Relaxed structures: Be(0001) on BeO(11−20) (wurtzite structure)

The metal film is strained to fit the substrate, and the learned potential PET-MAD placed it. DFT then relaxed the substrate's upper half and the film's two nearest planes, with the rest of the film rigid.

The interface (98 Be and 42 O atoms), relaxed in r2SCAN+rVV10:
140
Lattice="0 4.3624 0 -13.9604 0 0 0 0 26.9067" pbc="T T F"
O -10.878 0.567 5.5
O -6.225 0.567 5.5
O -1.571 0.567 5.5
O -12.389 2.748 5.502
O -7.735 2.748 5.502
O -3.082 2.748 5.502
Be -11.025 2.07 5.68
Be -6.371 2.07 5.68
Be -1.718 2.07 5.68
Be -12.241 4.251 5.682
Be -7.588 4.251 5.682
Be -2.934 4.251 5.682
Be -10.066 0 6.768
Be -5.413 0 6.768
Be -0.759 0 6.768
O -13.181 0.533 6.801
O -8.527 0.533 6.801
O -3.874 0.533 6.801
Be -13.2 2.181 6.768
Be -8.547 2.181 6.768
Be -3.893 2.181 6.768
O -10.086 2.714 6.8
O -5.433 2.714 6.8
O -0.779 2.714 6.8
O -10.852 0.527 8.163
O -6.198 0.527 8.163
O -1.545 0.527 8.163
Be -10.861 2.173 8.177
Be -6.208 2.173 8.177
Be -1.554 2.173 8.177
O -12.415 2.708 8.164
O -7.762 2.708 8.164
O -3.108 2.708 8.164
Be -12.405 4.354 8.178
Be -7.752 4.354 8.178
Be -3.098 4.354 8.178
O -13.185 0.528 9.509
O -8.531 0.528 9.509
O -3.878 0.528 9.509
Be -13.185 2.176 9.509
Be -8.531 2.176 9.509
Be -3.878 2.176 9.509
O -10.082 2.71 9.509
O -5.429 2.71 9.509
O -0.775 2.71 9.509
Be -10.082 4.357 9.509
Be -5.429 4.357 9.509
Be -0.775 4.357 9.509
O -6.204 0.525 10.837
O -1.548 0.525 10.828
Be -6.206 2.173 10.85
Be -1.56 2.168 10.839
O -7.767 2.708 10.841
Be -7.756 4.356 10.85
O -10.861 0.529 10.871
Be -10.859 2.176 10.85
O -12.412 2.705 10.86
O -3.103 2.704 10.871
Be -12.407 4.354 10.853
Be -3.103 4.355 10.852
Be -10.078 0.002 12.236
O -13.186 0.52 12.223
O -8.568 0.537 12.218
O -3.878 0.523 12.229
Be -13.212 2.157 12.185
Be -8.534 2.18 12.229
Be -3.889 2.161 12.236
O -10.11 2.724 12.242
O -5.403 2.711 12.215
O -0.764 2.713 12.193
Be -5.429 4.355 12.226
Be -0.778 4.357 12.195
O -6.254 0.572 13.429
O -1.577 0.57 13.409
Be -6.323 2.097 13.4
Be -1.575 2.097 13.43
O -7.718 2.753 13.432
Be -7.643 4.279 13.408
Be -2.988 4.318 13.444
O -10.927 0.575 13.548
Be -10.946 2.156 13.458
O -12.45 2.705 13.52
Be -12.413 4.31 13.52
O -3.042 2.729 13.55
Be -12.925 2.313 15.077
Be -10.829 0.655 15.217
Be -3.13 2.621 15.201
Be -0.892 1.269 15.818
Be -4.987 3.833 15.869
Be -8.887 3.972 15.946
Be -12.921 0.057 15.985
Be -6.961 0.632 15.982
Be -8.976 1.744 16.023
Be -4.973 1.662 15.998
Be -6.91 2.83 15.989
Be -1.058 3.389 15.954
Be -3.036 0.355 16.051
Be -10.932 2.924 16.064
Be -10.117 0.191 17.584
Be -12.046 1.433 17.569
Be -2.101 1.753 17.601
Be -0.091 0.428 17.733
Be -0.067 2.608 17.708
Be -4.074 2.918 17.657
Be -4.126 0.727 17.825
Be -8.113 0.98 17.848
Be -6.115 1.919 17.816
Be -8.078 3.164 17.769
Be -12.046 3.596 17.816
Be -2.09 3.915 17.832
Be -6.107 4.085 17.775
Be -10.054 2.354 17.884
Be -12.835 0.177 19.593
Be -2.863 0.489 19.593
Be -6.852 0.801 19.593
Be -10.841 1.112 19.593
Be -0.869 1.424 19.593
Be -4.858 1.735 19.593
Be -8.846 2.047 19.593
Be -12.835 2.359 19.593
Be -2.863 2.67 19.593
Be -6.852 2.982 19.593
Be -10.841 3.293 19.593
Be -0.869 3.605 19.593
Be -4.858 3.917 19.593
Be -8.846 4.228 19.593
Be -0.204 0.281 21.378
Be -4.193 0.593 21.378
Be -8.182 0.904 21.378
Be -12.17 1.216 21.378
Be -2.199 1.528 21.378
Be -6.187 1.839 21.378
Be -10.176 2.151 21.378
Be -0.204 2.462 21.378
Be -4.193 2.774 21.378
Be -8.182 3.086 21.378
Be -12.17 3.397 21.378
Be -2.199 3.709 21.378
Be -6.187 4.02 21.378
Be -10.176 4.332 21.378

The strained film alone (56 Be atoms), relaxed in r2SCAN+rVV10:
56
Lattice="0 4.3624 0 -13.9604 0 0 0 0 26.9067" pbc="T T F"
Be -3.03 0.214 15.896
Be -7.021 0.53 15.894
Be -11.011 0.851 15.903
Be -1.036 1.157 15.896
Be -5.024 1.462 15.9
Be -9.014 1.782 15.891
Be -13.003 2.096 15.897
Be -3.028 2.395 15.901
Be -7.022 2.712 15.897
Be -11.009 3.032 15.892
Be -1.036 3.338 15.895
Be -5.026 3.642 15.893
Be -9.017 3.962 15.895
Be -13.002 4.271 15.899
Be -10.028 2.376 17.749
Be -10.026 0.193 17.76
Be -0.059 0.504 17.754
Be -4.043 0.815 17.755
Be -8.033 1.136 17.751
Be -12.023 1.436 17.757
Be -2.053 1.749 17.753
Be -6.037 2.067 17.755
Be -0.058 2.686 17.752
Be -4.046 2.996 17.753
Be -8.035 3.318 17.753
Be -12.023 3.619 17.753
Be -2.051 3.93 17.753
Be -6.038 4.248 17.751
Be -12.835 0.177 19.593
Be -2.863 0.489 19.593
Be -6.852 0.801 19.593
Be -10.841 1.112 19.593
Be -0.869 1.424 19.593
Be -4.858 1.735 19.593
Be -8.846 2.047 19.593
Be -12.835 2.359 19.593
Be -2.863 2.67 19.593
Be -6.852 2.982 19.593
Be -10.841 3.293 19.593
Be -0.869 3.605 19.593
Be -4.858 3.917 19.593
Be -8.846 4.228 19.593
Be -0.204 0.281 21.378
Be -4.193 0.593 21.378
Be -8.182 0.904 21.378
Be -12.17 1.216 21.378
Be -2.199 1.528 21.378
Be -6.187 1.839 21.378
Be -10.176 2.151 21.378
Be -0.204 2.462 21.378
Be -4.193 2.774 21.378
Be -8.182 3.086 21.378
Be -12.17 3.397 21.378
Be -2.199 3.709 21.378
Be -6.187 4.02 21.378
Be -10.176 4.332 21.378

The substrate's slab alone (42 Be and 42 O atoms), relaxed in r2SCAN+rVV10:
84
Lattice="0 4.3624 0 -13.9604 0 0 0 0 26.9067" pbc="T T F"
O -10.878 0.567 5.5
O -6.225 0.567 5.5
O -1.571 0.567 5.5
O -12.389 2.748 5.502
O -7.735 2.748 5.502
O -3.082 2.748 5.502
Be -11.025 2.07 5.68
Be -6.371 2.07 5.68
Be -1.718 2.07 5.68
Be -12.241 4.251 5.682
Be -7.588 4.251 5.682
Be -2.934 4.251 5.682
Be -10.066 0 6.768
Be -5.413 0 6.768
Be -0.759 0 6.768
O -13.181 0.533 6.801
O -8.527 0.533 6.801
O -3.874 0.533 6.801
Be -13.2 2.181 6.768
Be -8.547 2.181 6.768
Be -3.893 2.181 6.768
O -10.086 2.714 6.8
O -5.433 2.714 6.8
O -0.779 2.714 6.8
O -10.852 0.527 8.163
O -6.198 0.527 8.163
O -1.545 0.527 8.163
Be -10.861 2.173 8.177
Be -6.208 2.173 8.177
Be -1.554 2.173 8.177
O -12.415 2.708 8.164
O -7.762 2.708 8.164
O -3.108 2.708 8.164
Be -12.405 4.354 8.178
Be -7.752 4.354 8.178
Be -3.098 4.354 8.178
O -13.185 0.528 9.509
O -8.531 0.528 9.509
O -3.878 0.528 9.509
Be -13.185 2.176 9.509
Be -8.531 2.176 9.509
Be -3.878 2.176 9.509
O -10.082 2.71 9.509
O -5.429 2.71 9.509
O -0.775 2.71 9.509
Be -10.082 4.357 9.509
Be -5.429 4.357 9.509
Be -0.775 4.357 9.509
Be -10.861 2.173 10.84
Be -6.208 2.173 10.84
Be -1.555 2.173 10.84
Be -12.406 4.354 10.841
Be -7.752 4.354 10.841
Be -3.099 4.354 10.841
O -10.852 0.527 10.855
O -6.198 0.527 10.855
O -1.545 0.527 10.855
O -12.415 2.708 10.855
O -7.762 2.708 10.855
O -3.108 2.708 10.855
O -13.181 0.533 12.217
O -8.528 0.533 12.217
O -3.874 0.533 12.217
Be -13.2 2.18 12.25
Be -8.547 2.18 12.25
Be -3.893 2.18 12.25
O -10.086 2.714 12.217
O -5.433 2.714 12.217
O -0.779 2.714 12.217
Be -10.067 4.362 12.25
Be -5.414 4.362 12.25
Be -0.76 4.362 12.25
Be -11.026 2.068 13.334
Be -6.373 2.068 13.334
Be -1.719 2.068 13.334
Be -12.239 4.249 13.334
Be -7.586 4.249 13.334
Be -2.932 4.249 13.334
O -10.879 0.566 13.517
O -6.225 0.566 13.517
O -1.572 0.566 13.517
O -12.389 2.748 13.517
O -7.735 2.748 13.517
O -3.082 2.748 13.517

The strained film alone (56 Be atoms), relaxed in r2SCAN+rVV10:
56
Lattice="0 4.3624 0 -13.9604 0 0 0 0 26.9067" pbc="T T F"
Be -2.721 0.255 15.692
Be -6.71 0.567 15.692
Be -10.699 0.878 15.692
Be -0.727 1.19 15.692
Be -4.716 1.502 15.692
Be -8.704 1.813 15.692
Be -12.693 2.125 15.692
Be -2.721 2.436 15.692
Be -6.71 2.748 15.692
Be -10.699 3.06 15.692
Be -0.727 3.371 15.692
Be -4.716 3.683 15.692
Be -8.704 3.994 15.692
Be -12.693 4.306 15.692
Be -13.918 0.209 17.534
Be -3.946 0.52 17.534
Be -7.935 0.832 17.534
Be -11.924 1.144 17.534
Be -1.952 1.455 17.534
Be -5.941 1.767 17.534
Be -9.929 2.078 17.534
Be -13.918 2.39 17.534
Be -3.946 2.702 17.534
Be -7.935 3.013 17.534
Be -11.924 3.325 17.534
Be -1.952 3.636 17.534
Be -5.941 3.948 17.534
Be -9.929 4.26 17.534
Be -2.697 0.296 19.35
Be -6.686 0.607 19.35
Be -10.675 0.919 19.35
Be -0.703 1.23 19.35
Be -4.692 1.542 19.35
Be -8.68 1.854 19.35
Be -12.669 2.165 19.35
Be -2.697 2.477 19.35
Be -6.686 2.788 19.35
Be -10.675 3.1 19.35
Be -0.703 3.412 19.35
Be -4.692 3.723 19.35
Be -8.68 4.035 19.35
Be -12.669 4.346 19.35
Be -0.038 0.088 21.135
Be -4.027 0.399 21.135
Be -8.015 0.711 21.135
Be -12.004 1.023 21.135
Be -2.032 1.334 21.135
Be -6.021 1.646 21.135
Be -10.01 1.957 21.135
Be -0.038 2.269 21.135
Be -4.027 2.581 21.135
Be -8.015 2.892 21.135
Be -12.004 3.204 21.135
Be -2.032 3.515 21.135
Be -6.021 3.827 21.135
Be -10.01 4.139 21.135
